Relaxed crystal structures

CuAl2Se4 (I-42m), relaxed in r2SCAN:
{"group": "I-42m", "cell": {"a": 5.301, "c": 11.65}, "sites": [["Cu", "2a", 0, 0, 0], ["Al", "4d", 0, 0.5, 0.25], ["Se", "8i", 0.239, 0.239, 0.3784]]}

LiY6Al3Se14 (P3), relaxed in r2SCAN:
{"group": "P3", "cell": {"a": 10.08, "c": 6.442}, "sites": [["Y", "3d", 0.379, 0.2248, 0.25], ["Y", "3d", 0.6223, 0.7791, 0.7463], ["Al", "1a", 0, 0, 0.0806], ["Li", "1a", 0, 0, 0.5652], ["Al", "1b", "1/3", "2/3", 0.1645], ["Al", "1c", "2/3", "1/3", 0.6723], ["Se", "3d", 0.105, 0.2428, 0.3258], ["Se", "3d", 0.8946, 0.7632, 0.8529], ["Se", "3d", 0.4329, 0.5213, 0.0097], ["Se", "3d", 0.5703, 0.4818, 0.5177], ["Se", "1b", "1/3", "2/3", 0.5329], ["Se", "1c", "2/3", "1/3", 0.0395]]}

MgScAlSe4 (Imma), relaxed in r2SCAN:
{"group": "Imma", "cell": {"a": 7.72, "b": 7.704, "c": 10.96}, "sites": [["Al", "4e", 0, 0.25, 0.1174], ["Mg", "4b", 0, 0, 0.5], ["Sc", "4d", 0.25, 0.25, 0.75], ["Se", "8h", 0, 0.9968, 0.2508], ["Se", "8i", 0.2574, 0.25, 0.9954]]}

MgScAlSe4 (P4122), relaxed in r2SCAN:
{"group": "P4_122", "cell": {"a": 7.734, "c": 10.905}, "sites": [["Mg", "4a", 0, 0.2449, 0], ["Sc", "4b", 0.5, 0.2455, 0], ["Al", "4c", 0.2494, 0.2494, 0.375], ["Se", "8d", 0.9956, 0.2512, 0.2481], ["Se", "8d", 0.5066, 0.2511, 0.2474]]}

LuMgAlSe4 (Imma), relaxed in r2SCANh:
{"group": "Imma", "cell": {"a": 7.823, "b": 7.806, "c": 11.074}, "sites": [["Al", "4e", 0, 0.25, 0.1181], ["Mg", "4b", 0, 0, 0.5], ["Lu", "4d", 0.25, 0.25, 0.75], ["Se", "8h", 0, 0.003, 0.2519], ["Se", "8i", 0.2584, 0.25, 0.0006]]}

MgScAlSe4 (Pnma), relaxed in r2SCAN:
{"group": "Pnma", "cell": {"a": 13.511, "b": 7.802, "c": 6.377}, "sites": [["Sc", "4a", 0, 0, 0], ["Mg", "4c", 0.2632, 0.25, 0.996], ["Al", "4c", 0.0886, 0.25, 0.403], ["Se", "4c", 0.0899, 0.25, 0.7743], ["Se", "4c", 0.4256, 0.25, 0.2504], ["Se", "8d", 0.1657, 0.0087, 0.2432]]}

La6InAl3Se14 (P3), relaxed in r2SCAN:
{"group": "P3", "cell": {"a": 10.487, "c": 6.753}, "sites": [["La", "3d", 0.3813, 0.2291, 0.25], ["La", "3d", 0.6242, 0.7807, 0.7419], ["Al", "1a", 0, 0, 0.0458], ["In", "1a", 0, 0, 0.5382], ["Al", "1b", "1/3", "2/3", 0.1583], ["Al", "1c", "2/3", "1/3", 0.6713], ["Se", "3d", 0.1034, 0.2505, 0.2864], ["Se", "3d", 0.8957, 0.7582, 0.8556], ["Se", "3d", 0.4332, 0.5275, 0.0127], ["Se", "3d", 0.5733, 0.4795, 0.5288], ["Se", "1b", "1/3", "2/3", 0.5147], ["Se", "1c", "2/3", "1/3", 0.0253]]}

La6MgAl3AsSe13 (P3), relaxed in r2SCAN:
{"group": "P3", "cell": {"a": 10.58, "c": 6.541}, "sites": [["La", "3d", 0.3796, 0.2324, 0.25], ["La", "3d", 0.6121, 0.7687, 0.7545], ["Al", "1a", 0, 0, 0.062], ["Mg", "1a", 0, 0, 0.5598], ["Al", "1b", "1/3", "2/3", 0.1848], ["Al", "1c", "2/3", "1/3", 0.668], ["Se", "3d", 0.0917, 0.2307, 0.3093], ["Se", "3d", 0.9065, 0.7724, 0.8338], ["Se", "3d", 0.4267, 0.5213, 0.031], ["Se", "3d", 0.5772, 0.4809, 0.5269], ["As", "1b", "1/3", "2/3", 0.5434], ["Se", "1c", "2/3", "1/3", 0.0306]]}

KLa2AlSe5 (I4/mcm), relaxed in r2SCANh:
{"group": "I4/mcm", "cell": {"a": 8.385, "c": 14.122}, "sites": [["K", "4a", 0, 0, 0.25], ["La", "8h", 0.1631, 0.6631, 0], ["Al", "4b", 0, 0.5, 0.25], ["Se", "4c", 0, 0, 0], ["Se", "16l", 0.1447, 0.6447, 0.6366]]}

KLa2AlSe5 (I4/mcm), relaxed in r2SCAN:
{"group": "I4/mcm", "cell": {"a": 8.389, "c": 14.138}, "sites": [["K", "4a", 0, 0, 0.25], ["La", "8h", 0.1634, 0.6634, 0], ["Al", "4b", 0, 0.5, 0.25], ["Se", "4c", 0, 0, 0], ["Se", "16l", 0.145, 0.645, 0.6367]]}

BaSrLaAlSe5 (Fmmm), relaxed in r2SCANh:
{"group": "Fmmm", "cell": {"a": 11.861, "b": 11.848, "c": 14.178}, "sites": [["Ba", "8f", 0.25, 0.25, 0.25], ["La", "8g", 0.1655, 0, 0], ["Sr", "8h", 0, 0.3424, 0], ["Al", "8i", 0, 0, 0.2493], ["Se", "8e", 0.25, 0.25, 0], ["Se", "16m", 0, 0.1468, 0.1386], ["Se", "16n", 0.152, 0, 0.3554]]}

BaCaLaAlSe5 (Fmmm), relaxed in r2SCANh:
{"group": "Fmmm", "cell": {"a": 11.792, "b": 11.599, "c": 14.104}, "sites": [["Ba", "8f", 0.25, 0.25, 0.25], ["La", "8g", 0.165, 0, 0], ["Ca", "8h", 0, 0.3421, 0], ["Al", "8i", 0, 0, 0.248], ["Se", "8e", 0.25, 0.25, 0], ["Se", "16m", 0, 0.1507, 0.137], ["Se", "16n", 0.1489, 0, 0.3576]]}

BaSrNdAlSe5 (Fmmm), relaxed in r2SCAN:
{"group": "Fmmm", "cell": {"a": 11.744, "b": 11.848, "c": 14.114}, "sites": [["Ba", "8f", 0.25, 0.25, 0.25], ["Nd", "8g", 0.1638, 0, 0], ["Sr", "8h", 0, 0.3434, 0], ["Al", "8i", 0, 0, 0.2499], ["Se", "8e", 0.25, 0.25, 0], ["Se", "16m", 0, 0.1451, 0.1369], ["Se", "16n", 0.1539, 0, 0.3562]]}

La12BiMg3Al5Se27 (P3), relaxed in r2SCAN:
{"group": "P3", "cell": {"a": 10.656, "c": 13.065}, "sites": [["La", "3d", 0.3768, 0.2347, 0.125], ["La", "3d", 0.6233, 0.7659, 0.3844], ["La", "3d", 0.3797, 0.235, 0.6275], ["La", "3d", 0.6238, 0.7688, 0.8743], ["Mg", "1a", 0, 0, 0.03], ["Mg", "1a", 0, 0, 0.2739], ["Al", "1a", 0, 0, 0.5293], ["Mg", "1a", 0, 0, 0.7806], ["Al", "1b", "1/3", "2/3", 0.0721], ["Al", "1b", "1/3", "2/3", 0.5863], ["Al", "1c", "2/3", "1/3", 0.3323], ["Al", "1c", "2/3", "1/3", 0.8356], ["Bi", "1b", "1/3", "2/3", 0.2672], ["Se", "1b", "1/3", "2/3", 0.7669], ["Se", "1c", "2/3", "1/3", 0.5152], ["Se", "1c", "2/3", "1/3", 0.0166], ["Se", "3d", 0.0931, 0.2371, 0.1586], ["Se", "3d", 0.9122, 0.7737, 0.4174], ["Se", "3d", 0.089, 0.2299, 0.6525], ["Se", "3d", 0.9057, 0.7629, 0.906], ["Se", "3d", 0.423, 0.5175, 0.0025], ["Se", "3d", 0.422, 0.5177, 0.5184], ["Se", "3d", 0.5819, 0.4831, 0.2618], ["Se", "3d", 0.5809, 0.4817, 0.7615]]}

La12BiMg3Al5Se27 (P1), relaxed in r2SCAN:
{"group": "P1", "cell": {"a": 10.538, "b": 10.609, "c": 13.147, "alpha": 89.95, "beta": 90.27, "gamma": 119.82}, "sites": [["La", "1a", 0.377, 0.232, 0.125], ["La", "1a", 0.7734, 0.1605, 0.1254], ["La", "1a", 0.845, 0.6275, 0.1257], ["La", "1a", 0.6159, 0.7957, 0.3729], ["La", "1a", 0.2195, 0.8499, 0.3797], ["La", "1a", 0.1548, 0.3902, 0.3809], ["La", "1a", 0.3751, 0.2206, 0.6311], ["La", "1a", 0.7706, 0.1587, 0.6325], ["La", "1a", 0.8196, 0.6192, 0.6214], ["La", "1a", 0.616, 0.7817, 0.8783], ["La", "1a", 0.2183, 0.852, 0.8782], ["La", "1a", 0.15, 0.3868, 0.8739], ["Mg", "1a", -0.0029, 0.0071, 0.0332], ["Mg", "1a", -0.0017, 0.0075, 0.281], ["Mg", "1a", -0.0056, 0.0065, 0.7851], ["Al", "1a", -0.0028, 0.0053, 0.5347], ["Al", "1a", 0.3278, 0.6728, 0.0858], ["Al", "1a", 0.3352, 0.6775, 0.5857], ["Al", "1a", 0.6639, 0.3375, 0.3344], ["Al", "1a", 0.6646, 0.3386, 0.838], ["Bi", "1a", 0.4577, 0.5264, 0.5161], ["Se", "1a", 0.3259, 0.6722, 0.2659], ["Se", "1a", 0.3271, 0.6767, 0.7688], ["Se", "1a", 0.6639, 0.3295, 0.5151], ["Se", "1a", 0.6655, 0.3397, 0.0181], ["Se", "1a", 0.0975, 0.2443, 0.1656], ["Se", "1a", 0.7597, 0.8693, 0.1614], ["Se", "1a", 0.1366, 0.9072, 0.164], ["Se", "1a", 0.8979, 0.7815, 0.419], ["Se", "1a", 0.2228, 0.1345, 0.4221], ["Se", "1a", 0.8677, 0.1057, 0.4247], ["Se", "1a", 0.0937, 0.2379, 0.6588], ["Se", "1a", 0.762, 0.8726, 0.6632], ["Se", "1a", 0.1221, 0.9032, 0.6585], ["Se", "1a", 0.8957, 0.7691, 0.9139], ["Se", "1a", 0.2339, 0.1452, 0.9122], ["Se", "1a", 0.8579, 0.1081, 0.9125], ["Se", "1a", 0.4231, 0.53, 0.0143], ["Se", "1a", 0.4711, 0.9104, 0.0154], ["Se", "1a", 0.0891, 0.5765, 0.0131], ["Se", "1a", 0.4704, 0.9208, 0.5177], ["Se", "1a", 0.0921, 0.5816, 0.515], ["Se", "1a", 0.572, 0.4819, 0.2605], ["Se", "1a", 0.521, 0.0992, 0.2644], ["Se", "1a", 0.903, 0.4331, 0.2652], ["Se", "1a", 0.5617, 0.4762, 0.771], ["Se", "1a", 0.5208, 0.0976, 0.7706], ["Se", "1a", 0.9004, 0.4375, 0.7623]]}

La12BiMg3Al5Se27 (P1), relaxed in r2SCAN:
{"group": "P1", "cell": {"a": 10.66, "b": 10.623, "c": 12.999, "alpha": 89.96, "beta": 90.24, "gamma": 119.91}, "sites": [["La", "1a", 0.377, 0.232, 0.125], ["La", "1a", 0.7722, 0.1485, 0.1232], ["La", "1a", 0.8527, 0.6226, 0.1181], ["La", "1a", 0.6225, 0.7742, 0.3716], ["La", "1a", 0.2321, 0.8539, 0.3707], ["La", "1a", 0.1465, 0.3806, 0.3805], ["La", "1a", 0.3862, 0.2291, 0.6194], ["La", "1a", 0.7611, 0.142, 0.6237], ["La", "1a", 0.8553, 0.6267, 0.6313], ["La", "1a", 0.623, 0.7719, 0.8727], ["La", "1a", 0.231, 0.8555, 0.8735], ["La", "1a", 0.1482, 0.3773, 0.879], ["Mg", "1a", 0.0009, 0.0013, 0.0248], ["Mg", "1a", 0.0012, 0.0032, 0.272], ["Mg", "1a", 0, 0.0036, 0.774], ["Al", "1a", 0.0064, 0.0111, 0.5225], ["Al", "1a", 0.3354, 0.6692, 0.0826], ["Al", "1a", 0.3376, 0.6712, 0.582], ["Al", "1a", 0.6719, 0.3381, 0.3316], ["Al", "1a", 0.666, 0.3344, 0.8331], ["Bi", "1a", 0.104, 0.2641, 0.6385], ["Se", "1a", 0.3338, 0.6668, 0.2645], ["Se", "1a", 0.3334, 0.6681, 0.7645], ["Se", "1a", 0.6758, 0.3423, 0.5134], ["Se", "1a", 0.6646, 0.3318, 0.0153], ["Se", "1a", 0.0971, 0.2417, 0.1559], ["Se", "1a", 0.7639, 0.8578, 0.1539], ["Se", "1a", 0.141, 0.9036, 0.1553], ["Se", "1a", 0.9117, 0.7816, 0.418], ["Se", "1a", 0.2361, 0.1397, 0.4033], ["Se", "1a", 0.8595, 0.0932, 0.4046], ["Se", "1a", 0.7616, 0.8569, 0.6539], ["Se", "1a", 0.1422, 0.9087, 0.6546], ["Se", "1a", 0.9048, 0.7625, 0.9019], ["Se", "1a", 0.2381, 0.1426, 0.9085], ["Se", "1a", 0.8574, 0.0961, 0.9067], ["Se", "1a", 0.4272, 0.5239, 0.0113], ["Se", "1a", 0.4803, 0.905, 0.0106], ["Se", "1a", 0.0993, 0.5801, 0.0104], ["Se", "1a", 0.4333, 0.5301, 0.5078], ["Se", "1a", 0.4799, 0.9081, 0.5089], ["Se", "1a", 0.1024, 0.5892, 0.5094], ["Se", "1a", 0.583, 0.4851, 0.2598], ["Se", "1a", 0.5245, 0.1007, 0.2605], ["Se", "1a", 0.907, 0.429, 0.2598], ["Se", "1a", 0.5744, 0.4787, 0.7603], ["Se", "1a", 0.5193, 0.096, 0.7633], ["Se", "1a", 0.9007, 0.4219, 0.7625]]}
